Relaxed structures from a DFT study of O on N's site next to a vacancy of Si in Si3N4 (P63/m)

They can include metastable forms and reference structures, such as a clean host or a free molecule. Learned potentials proposed many of the starting structures, and made any amorphous part.

A periodic cell (N95OSi71, charge -3), relaxed in HSE06:
167
Lattice="0 -13.1593 0 11.3963 -6.5797 0 -3.7988 6.5797 11.6104" pbc="T T T"
N 8.562 -15.29 0.725
Si 5.38 -14.702 0.728
Si 10.023 -14.312 0.724
N 5.256 -12.983 0.727
N 1.348 -11.207 0.728
N 8.989 -11.189 0.724
Si -0.208 -10.478 0.726
Si 7.402 -10.492 0.725
O -0.212 -8.857 0.724
N 4.828 -8.78 0.727
N 7.606 -8.774 0.724
Si 9.192 -8.093 0.724
Si 6.194 -7.758 0.727
N 9.002 -6.369 0.724
N 1.338 -6.316 0.727
N 5.164 -4.615 0.726
Si 3.558 -3.921 0.727
N 1.02 -2.167 0.727
N 3.788 -2.195 0.729
Si 2.418 -1.132 0.728
Si 1.376 -5.478 2.118
N 10.378 -17.571 2.18
Si 7.799 -15.827 2.174
N 6.204 -15.154 2.188
N 9.972 -13.373 2.178
N 2.398 -13.344 2.179
Si 5.199 -12.023 2.17
Si 2.226 -11.58 2.178
Si 9.827 -11.642 2.179
N 3.843 -11.004 2.17
N 6.609 -11.01 2.175
Si 3.96 -9.25 2.182
N 10.036 -8.527 2.171
N 6.199 -6.79 2.178
Si 8.978 -5.42 2.176
Si 6 -5.07 2.174
N -0.007 -4.37 2.229
N 2.774 -4.389 2.192
N 7.593 -4.387 2.174
Si 0.219 -2.681 2.182
N 2.428 -8.76 2.328
N 8.604 -15.326 3.627
Si 5.382 -14.686 3.636
Si 10.029 -14.319 3.625
N 5.229 -12.965 3.634
N 1.347 -11.244 3.646
N 8.971 -11.197 3.631
Si -0.204 -10.483 3.629
Si 7.391 -10.488 3.626
N -0.014 -8.78 3.641
N 4.875 -8.794 3.642
N 7.618 -8.774 3.622
Si 1.618 -8.122 3.566
Si 9.2 -8.093 3.621
Si 6.224 -7.749 3.628
N 1.397 -6.38 3.629
N 9.002 -6.369 3.628
N 5.17 -4.611 3.63
Si 3.576 -3.908 3.625
N 1.019 -2.157 3.636
N 3.794 -2.189 3.645
Si 2.419 -1.137 3.623
Si 5.172 -12 5.073
Si 2.204 -11.645 5.081
N 3.792 -10.965 5.081
N 6.584 -10.995 5.078
Si 3.986 -9.234 5.054
N 2.417 -8.527 5.115
N -1.415 -6.784 5.08
N 6.195 -6.784 5.078
Si 1.376 -5.443 5.06
Si 8.974 -5.422 5.082
Si -1.586 -5.059 5.079
Si 6.006 -5.064 5.076
N 0.001 -4.384 5.097
N 2.779 -4.408 5.085
N 7.594 -4.383 5.072
Si 0.215 -2.671 5.086
Si 7.81 -2.671 5.078
N -1.368 -1.959 5.069
N 6.222 -1.975 5.088
N 2.406 -0.209 5.091
N -1.025 2.176 5.083
N 8.616 -15.329 6.528
N 5.206 -12.955 6.528
N 1.364 -11.205 6.537
N 8.966 -11.195 6.528
Si -0.216 -10.487 6.534
Si 7.385 -10.485 6.528
N -0.001 -8.774 6.541
N 4.811 -8.757 6.527
N 7.594 -8.772 6.512
Si 1.591 -8.088 6.533
Si 9.188 -8.09 6.525
Si -1.372 -7.732 6.53
Si 6.211 -7.739 6.527
N 1.394 -6.365 6.541
N 8.992 -6.367 6.525
N 5.172 -4.612 6.529
Si 3.584 -3.914 6.532
N 1.017 -2.174 6.539
N 3.801 -2.198 6.541
Si 5.388 -1.52 6.535
Si 2.417 -1.161 6.537
N -1.383 -1.946 7.945
Si 5.176 -12.003 7.979
N 3.795 -10.967 7.981
N 6.574 -10.987 7.976
Si 4.004 -9.248 7.977
N 2.419 -8.553 7.989
N -1.399 -6.783 7.976
N 6.179 -6.787 7.977
Si 1.369 -5.418 7.988
Si -1.594 -5.058 7.985
Si 6.012 -5.064 7.981
N -0.008 -4.379 7.994
N 2.787 -4.415 7.984
N 7.599 -4.386 7.964
Si 0.188 -2.651 8.011
Si 7.818 -2.677 7.984
N 6.234 -1.962 7.982
N 2.406 -0.207 7.986
Si -2.419 1.135 8.005
Si 2.205 1.514 7.986
N -1.023 2.175 7.981
Si 7.392 -10.483 9.433
N -0.006 -8.767 9.427
N 4.804 -8.751 9.432
N 7.583 -8.781 9.416
Si 1.583 -8.103 9.433
Si -1.378 -7.714 9.443
Si 6.226 -7.743 9.432
N 1.426 -6.382 9.431
N -2.453 -4.662 9.42
N 5.175 -4.617 9.428
Si 3.593 -3.91 9.436
N 1.076 -2.21 9.424
N 3.822 -2.196 9.436
Si 5.402 -1.515 9.437
Si 2.427 -1.17 9.437
N -2.402 0.199 9.435
N 5.207 0.208 9.429
N 1.369 1.965 9.433
Si -0.223 2.673 9.44
N -2.779 4.423 9.429
Si -2.182 -1.543 9.494
N -1.372 -2.18 10.733
N 7.592 -4.371 10.833
Si 5.179 -12 10.884
N 3.794 -10.967 10.883
N 6.579 -10.993 10.881
Si 3.999 -9.247 10.885
N 2.405 -8.574 10.88
N -1.402 -6.763 10.887
N 6.172 -6.795 10.88
Si 1.399 -5.442 10.893
Si 6.029 -5.063 10.881
Si -1.573 -4.999 10.888
N 0.044 -4.423 10.9
N 2.81 -4.43 10.886
Si 0.16 -2.669 10.882
Si 7.818 -2.683 10.883
N 6.238 -1.949 10.886
N 2.403 -0.211 10.886
Si -2.421 1.101 10.946
Si 2.201 1.509 10.888
N -1.025 2.191 10.872

A periodic cell (N95OSi71, charge -3), relaxed in DD-r2SCAN (24.8% exact exchange):
167
Lattice="0 -13.1054 0 11.3496 -6.5527 0 -3.7832 6.5527 11.5686" pbc="T T T"
N 8.524 -15.229 0.722
Si 5.354 -14.638 0.725
Si 9.979 -14.254 0.721
N 5.229 -12.927 0.724
N 1.343 -11.162 0.725
N 8.95 -11.144 0.722
Si -0.206 -10.435 0.723
Si 7.371 -10.449 0.723
O -0.216 -8.822 0.721
N 4.807 -8.748 0.724
N 7.573 -8.738 0.722
Si 9.15 -8.058 0.721
Si 6.165 -7.728 0.724
N 1.326 -6.285 0.724
N 8.962 -6.341 0.721
N 5.142 -4.597 0.723
Si 3.543 -3.907 0.724
N 1.01 -2.161 0.724
N 3.77 -2.187 0.726
Si 2.403 -1.133 0.725
Si 1.368 -5.455 2.112
N 10.335 -17.499 2.172
Si 7.761 -15.761 2.165
N 6.174 -15.09 2.18
N 2.385 -13.295 2.171
N 9.928 -13.32 2.17
Si 5.175 -11.971 2.163
Si 9.784 -11.596 2.171
Si 2.214 -11.541 2.169
N 3.822 -10.959 2.162
N 6.58 -10.963 2.167
Si 3.938 -9.211 2.172
N 9.989 -8.492 2.164
N 6.171 -6.765 2.17
Si 8.94 -5.396 2.168
Si 5.974 -5.052 2.166
N -0.011 -4.353 2.22
N 2.761 -4.371 2.184
N 7.559 -4.368 2.166
Si 0.212 -2.671 2.174
N 2.417 -8.711 2.318
N 8.563 -15.264 3.614
Si 5.356 -14.624 3.622
Si 9.982 -14.263 3.612
N 5.203 -12.909 3.62
N 1.342 -11.197 3.631
N 8.933 -11.152 3.618
Si -0.204 -10.44 3.615
Si 7.36 -10.446 3.613
N 4.849 -8.76 3.628
N -0.017 -8.745 3.626
N 7.583 -8.738 3.609
Si 1.606 -8.084 3.551
Si 9.157 -8.057 3.608
Si 6.193 -7.72 3.614
N 1.386 -6.35 3.618
N 8.962 -6.341 3.615
N 5.147 -4.594 3.616
Si 3.56 -3.894 3.611
N 1.009 -2.151 3.623
N 3.775 -2.181 3.631
Si 2.404 -1.137 3.61
Si 3.964 -9.196 5.035
Si 1.368 -5.418 5.043
Si 5.15 -11.949 5.055
Si 2.193 -11.599 5.062
N 3.773 -10.92 5.062
N 6.556 -10.948 5.06
N 2.402 -8.492 5.095
N -1.412 -6.759 5.062
N 6.166 -6.759 5.059
Si 8.936 -5.398 5.063
Si -1.582 -5.041 5.061
Si 5.979 -5.046 5.057
N -0.003 -4.365 5.079
N 2.766 -4.389 5.066
N 7.559 -4.365 5.054
Si 0.207 -2.659 5.068
Si 7.771 -2.66 5.059
N 6.191 -1.966 5.069
N -1.368 -1.95 5.052
N 2.393 -0.21 5.072
N -1.021 2.168 5.064
N 8.576 -15.268 6.504
N 5.181 -12.899 6.504
N 1.358 -11.16 6.513
N 8.928 -11.151 6.505
Si -0.215 -10.444 6.509
Si 7.354 -10.443 6.505
N -0.005 -8.738 6.516
N 4.787 -8.723 6.504
N 7.559 -8.737 6.489
Si 1.58 -8.053 6.507
Si 9.146 -8.055 6.503
Si -1.372 -7.702 6.506
Si 6.181 -7.71 6.503
N 1.385 -6.337 6.517
N 8.951 -6.338 6.501
N 5.15 -4.595 6.505
Si 3.568 -3.899 6.508
N 1.008 -2.167 6.515
N 3.782 -2.189 6.517
Si 5.362 -1.511 6.511
Si 2.402 -1.158 6.514
Si 5.153 -11.951 7.95
N 6.546 -10.941 7.947
Si 3.982 -9.21 7.947
N -1.397 -6.758 7.947
N 6.151 -6.762 7.948
N 7.564 -4.368 7.934
N -1.382 -1.938 7.918
N 3.776 -10.922 7.952
N 2.404 -8.517 7.959
Si 1.362 -5.394 7.958
Si -1.59 -5.04 7.956
Si 5.985 -5.046 7.952
N -0.011 -4.361 7.964
N 2.774 -4.395 7.955
Si 7.779 -2.665 7.955
Si 0.182 -2.641 7.981
N 6.203 -1.953 7.953
N 2.393 -0.209 7.957
Si -2.412 1.133 7.975
Si 2.194 1.505 7.956
N -1.02 2.167 7.951
Si 7.362 -10.441 9.399
N -0.009 -8.732 9.393
N 4.779 -8.716 9.397
N 7.548 -8.745 9.383
Si 1.572 -8.068 9.398
Si -1.378 -7.686 9.408
Si 6.195 -7.713 9.398
N 1.416 -6.353 9.397
N -2.442 -4.642 9.387
N 5.152 -4.599 9.393
Si 3.578 -3.895 9.401
N 1.066 -2.203 9.389
N 3.803 -2.187 9.401
Si 5.376 -1.507 9.403
Si 2.412 -1.167 9.403
N -2.398 0.202 9.399
N 5.182 0.209 9.395
N 1.363 1.956 9.398
Si -0.223 2.661 9.405
N -2.773 4.403 9.395
Si -2.178 -1.532 9.462
N -1.367 -2.158 10.695
Si 5.157 -11.949 10.844
N 3.776 -10.922 10.844
N 6.552 -10.947 10.842
Si 3.977 -9.209 10.846
N 2.39 -8.537 10.841
N 6.144 -6.769 10.84
N -1.4 -6.741 10.848
Si -1.569 -4.986 10.849
Si 6.002 -5.045 10.842
N 2.797 -4.41 10.847
N 7.556 -4.353 10.794
Si 0.154 -2.657 10.844
Si 7.78 -2.672 10.844
N 6.207 -1.94 10.847
N 2.39 -0.213 10.846
Si 2.19 1.5 10.848
N -1.022 2.182 10.833
Si 1.391 -5.417 10.853
N 0.038 -4.404 10.86
Si -2.414 1.097 10.905

A periodic cell (N95OSi71, charge -3), relaxed in r2SCAN:
167
Lattice="0 -13.173 0 11.4081 -6.5865 0 -3.8027 6.5865 11.6245" pbc="T T T"
N 8.568 -15.308 0.725
Si 5.382 -14.713 0.729
Si 10.03 -14.329 0.725
N 5.256 -12.993 0.728
N 1.348 -11.219 0.728
N 8.995 -11.203 0.725
Si -0.209 -10.489 0.726
Si 7.408 -10.503 0.726
O -0.211 -8.866 0.724
N 4.829 -8.791 0.728
N 7.611 -8.784 0.725
Si 9.197 -8.099 0.725
Si 6.195 -7.769 0.727
N 9.009 -6.375 0.725
N 1.338 -6.324 0.728
N 5.168 -4.622 0.727
Si 3.562 -3.927 0.727
N 1.016 -2.172 0.727
N 3.79 -2.198 0.73
Si 2.415 -1.139 0.728
Si 1.377 -5.483 2.12
N 10.388 -17.59 2.182
Si 7.801 -15.843 2.176
N 6.207 -15.167 2.19
N 2.396 -13.363 2.181
N 9.98 -13.389 2.18
Si 5.2 -12.032 2.173
Si 9.835 -11.656 2.181
Si 2.225 -11.601 2.179
N 3.84 -11.014 2.172
N 6.612 -11.02 2.178
Si 3.956 -9.256 2.183
N 10.041 -8.535 2.174
N 6.202 -6.8 2.181
Si 8.986 -5.424 2.178
Si 6.004 -5.078 2.177
N -0.01 -4.376 2.23
N 2.776 -4.394 2.194
N 7.598 -4.391 2.177
Si 0.213 -2.685 2.184
N 2.426 -8.753 2.323
N 8.608 -15.342 3.631
Si 5.384 -14.698 3.639
Si 10.034 -14.336 3.629
N 5.23 -12.976 3.638
N 1.348 -11.255 3.649
N 8.978 -11.211 3.635
Si -0.205 -10.494 3.632
Si 7.398 -10.5 3.63
N -0.016 -8.79 3.642
N 4.873 -8.803 3.646
N 7.622 -8.784 3.626
Si 1.616 -8.125 3.568
Si 9.205 -8.099 3.625
Si 6.225 -7.76 3.632
N 1.394 -6.383 3.634
N 9.008 -6.374 3.632
N 5.174 -4.618 3.634
Si 3.579 -3.914 3.629
N 1.015 -2.162 3.639
N 3.795 -2.192 3.649
Si 2.416 -1.142 3.627
Si 5.176 -12.011 5.079
Si 2.204 -11.659 5.086
N 3.793 -10.976 5.087
N 6.589 -11.005 5.084
Si 3.985 -9.243 5.061
N 2.414 -8.536 5.119
N -1.419 -6.794 5.086
N 6.198 -6.793 5.084
Si 1.376 -5.446 5.066
Si 8.982 -5.426 5.088
Si -1.59 -5.067 5.085
Si 6.01 -5.072 5.082
N -0.003 -4.388 5.103
N 2.78 -4.412 5.091
N 7.599 -4.388 5.078
Si 0.208 -2.673 5.092
Si 7.812 -2.673 5.083
N -1.374 -1.96 5.075
N 6.224 -1.975 5.093
N 2.404 -0.211 5.096
N -1.027 2.179 5.089
N 8.62 -15.346 6.536
N 5.208 -12.966 6.536
N 1.364 -11.217 6.544
N 8.973 -11.209 6.536
Si -0.216 -10.498 6.541
Si 7.392 -10.497 6.536
N -0.004 -8.783 6.547
N 4.812 -8.767 6.536
N 7.599 -8.782 6.521
Si 1.589 -8.095 6.539
Si 9.195 -8.096 6.534
Si -1.379 -7.742 6.537
Si 6.213 -7.749 6.535
N 1.393 -6.37 6.548
N 8.998 -6.372 6.533
N 5.176 -4.619 6.537
Si 3.587 -3.919 6.539
N 1.014 -2.177 6.545
N 3.802 -2.201 6.548
Si 5.39 -1.519 6.543
Si 2.414 -1.164 6.544
Si 5.18 -12.013 7.988
N 3.796 -10.978 7.99
N 6.58 -10.998 7.986
Si 4.003 -9.257 7.986
N 2.417 -8.56 7.998
N -1.404 -6.792 7.986
N 6.182 -6.796 7.987
Si 1.369 -5.422 7.997
Si -1.598 -5.066 7.995
Si 6.016 -5.072 7.991
N -0.011 -4.384 8.002
N 2.788 -4.419 7.993
N 7.604 -4.391 7.973
Si 0.183 -2.654 8.019
Si 7.82 -2.679 7.993
N 6.236 -1.963 7.991
N -1.389 -1.948 7.956
N 2.405 -0.209 7.995
Si -2.424 1.138 8.014
Si 2.205 1.512 7.995
N -1.026 2.178 7.99
Si 7.4 -10.495 9.445
N -0.009 -8.777 9.438
N 4.804 -8.76 9.443
N 7.588 -8.79 9.43
Si 1.581 -8.109 9.444
Si 6.228 -7.753 9.444
N 1.424 -6.386 9.443
N -2.456 -4.666 9.433
N 5.178 -4.624 9.439
Si 3.596 -3.915 9.447
N 1.071 -2.214 9.434
N 3.822 -2.199 9.447
Si 5.403 -1.515 9.449
Si 2.424 -1.174 9.447
N -2.409 0.202 9.445
N 5.209 0.21 9.441
N 1.369 1.965 9.444
N -2.787 4.426 9.44
Si -1.385 -7.726 9.453
Si -2.188 -1.54 9.508
Si -0.223 2.674 9.451
N 7.596 -4.377 10.847
N -1.378 -2.167 10.753
Si 5.183 -12.011 10.897
N 3.795 -10.979 10.896
N 6.585 -11.004 10.894
Si 3.997 -9.256 10.898
N 2.403 -8.58 10.893
N -1.408 -6.775 10.9
N 6.176 -6.804 10.893
Si 1.397 -5.444 10.906
Si 6.032 -5.071 10.895
Si -1.578 -5.012 10.902
N 0.037 -4.426 10.912
N 2.81 -4.433 10.899
Si 0.152 -2.669 10.896
Si 7.819 -2.686 10.896
N 6.24 -1.95 10.899
N 2.402 -0.214 10.898
Si 2.201 1.508 10.9
N -1.027 2.193 10.885
Si -2.424 1.102 10.96
